Relaxed structures: P-6m2 MoC(10-10) on P-6m2 InSe(0001)

5 cells of MoC(10-10) on 3 of InSe(0001), with [1-213] along [11-20]; the film is strained by +3.9% and −1.1% in the plane and −0.9% along its normal. The learned potential PET-MAD placed the film on the substrate, for up to three pairs of terminations. DFT then relaxed up to 6 Å on each side of the interface, with the rest of the substrate held and the rest of the film rigid, and the same atoms of each slab alone.

The interface (25 C, 24 In, 25 Mo and 24 Se atoms), relaxed in r2SCAN+rVV10:
98
Lattice="4.026 0 0 -2.013 10.4598 0 0 0 57.6" pbc="T T F"
Se 0.005 0.007 7.27
Se 2.018 3.493 7.27
Se 0.005 6.98 7.27
In 0.005 2.331 8.542
In 2.018 5.817 8.542
In 0.005 9.304 8.542
In 0 2.324 11.331
In 2.013 5.811 11.331
In 0 9.298 11.331
Se 0 0 12.599
Se 2.013 3.487 12.599
Se 0 6.973 12.599
Se 2.013 1.162 15.72
Se 0 4.649 15.72
Se 2.013 8.135 15.72
In 0 0 16.988
In 2.013 3.487 16.988
In 0 6.973 16.988
In 0 0 19.776
In 2.013 3.487 19.776
In 0 6.973 19.776
Se 2.013 1.162 21.044
Se 0 4.649 21.044
Se 2.013 8.135 21.044
Se 0 0 24.166
Se 2.013 3.487 24.166
Se 0 6.973 24.166
In 0 2.324 25.433
In 2.013 5.811 25.433
In 0 9.298 25.433
In 0 2.324 28.222
In 2.013 5.811 28.222
In 0 9.298 28.222
Se 0 0 29.489
Se 2.013 3.487 29.489
Se 0 6.973 29.489
Se 2.013 1.162 32.611
Se 0 4.649 32.611
Se 2.013 8.135 32.611
In 0.001 6.943 33.706
In 0.001 0.034 33.921
In 2.015 3.468 34.081
In 0.008 10.315 36.183
In -0.042 7.343 36.386
In 2.028 3.263 37.24
Se 0.009 1.238 37.715
Se 0.02 5.096 37.74
Se 1.982 8.188 37.906
C 0.012 1.136 39.681
C 2.024 3.211 39.651
C 0.007 5.309 39.691
C 2.024 7.425 39.735
C 0.007 9.517 39.83
Mo 2.02 1.109 40.422
Mo 0.011 3.216 40.405
Mo 2.021 5.301 40.401
Mo 0.008 7.456 40.444
Mo 2.021 9.505 40.446
C 1.014 4.277 42.05
C 1.011 0.102 42.088
C 3.029 2.183 42.061
C -1.006 6.364 42.059
C 1.012 8.458 42.102
Mo 3.024 0.096 42.905
Mo 1.012 2.184 42.891
Mo 3.025 4.275 42.882
Mo 1.012 6.365 42.89
Mo -1 8.459 42.907
C 0.007 1.137 44.56
C 2.02 3.229 44.56
C 0.007 5.321 44.56
C 2.02 7.413 44.56
C 0.007 9.505 44.56
Mo 2.018 1.14 45.394
Mo 0.005 3.232 45.394
Mo 2.018 5.324 45.394
Mo 0.005 7.416 45.394
Mo 2.018 9.508 45.394
C 1.011 0.09 47.061
C 3.024 2.182 47.061
C 1.011 4.274 47.061
C -1.002 6.366 47.061
C 1.011 8.458 47.061
Mo 3.027 0.095 47.895
Mo 1.014 2.187 47.895
Mo 3.026 4.279 47.895
Mo 1.014 6.371 47.895
Mo -1 8.463 47.895
C 0.008 1.136 49.634
C 2.021 3.228 49.634
C 0.008 5.32 49.634
C 2.021 7.412 49.634
C 0.008 9.504 49.634
Mo 2.023 1.139 50.296
Mo 0.01 3.232 50.296
Mo 2.023 5.323 50.296
Mo 0.01 7.415 50.296
Mo 2.023 9.507 50.296

The strained slab of P-6m2 MoC(10-10) alone (25 C and 25 Mo atoms), relaxed in r2SCAN+rVV10:
50
Lattice="4.026 0 0 -2.013 10.4598 0 0 0 24" pbc="T T F"
C 0.026 1.158 6.755
C 2.039 3.25 6.755
C 0.026 5.341 6.754
C 2.039 7.433 6.755
C 0.026 9.525 6.753
Mo 2.042 1.158 7.307
Mo 0.029 3.25 7.307
Mo 2.042 5.342 7.307
Mo 0.029 7.434 7.307
Mo 2.042 9.526 7.307
C 1.032 0.111 9.011
C 3.045 2.203 9.012
C 1.032 4.295 9.012
C -0.981 6.387 9.012
C 1.032 8.479 9.011
Mo 3.044 0.11 9.817
Mo 1.031 2.202 9.817
Mo 3.044 4.294 9.818
Mo 1.031 6.386 9.817
Mo -0.982 8.477 9.817
C 0.026 1.154 11.483
C 2.038 3.246 11.483
C 0.026 5.338 11.483
C 2.038 7.43 11.483
C 0.026 9.522 11.483
Mo 2.037 1.158 12.316
Mo 0.024 3.25 12.316
Mo 2.037 5.342 12.316
Mo 0.024 7.434 12.316
Mo 2.037 9.525 12.316
C 1.03 0.108 13.983
C 3.043 2.2 13.983
C 1.03 4.292 13.983
C -0.983 6.384 13.983
C 1.03 8.476 13.983
Mo 3.045 0.112 14.817
Mo 1.032 2.204 14.817
Mo 3.045 4.296 14.817
Mo 1.032 6.388 14.817
Mo -0.981 8.48 14.817
C 0.027 1.153 16.557
C 2.039 3.245 16.557
C 0.026 5.337 16.557
C 2.039 7.429 16.557
C 0.026 9.521 16.557
Mo 2.042 1.157 17.219
Mo 0.029 3.249 17.219
Mo 2.042 5.341 17.219
Mo 0.029 7.433 17.219
Mo 2.042 9.525 17.219
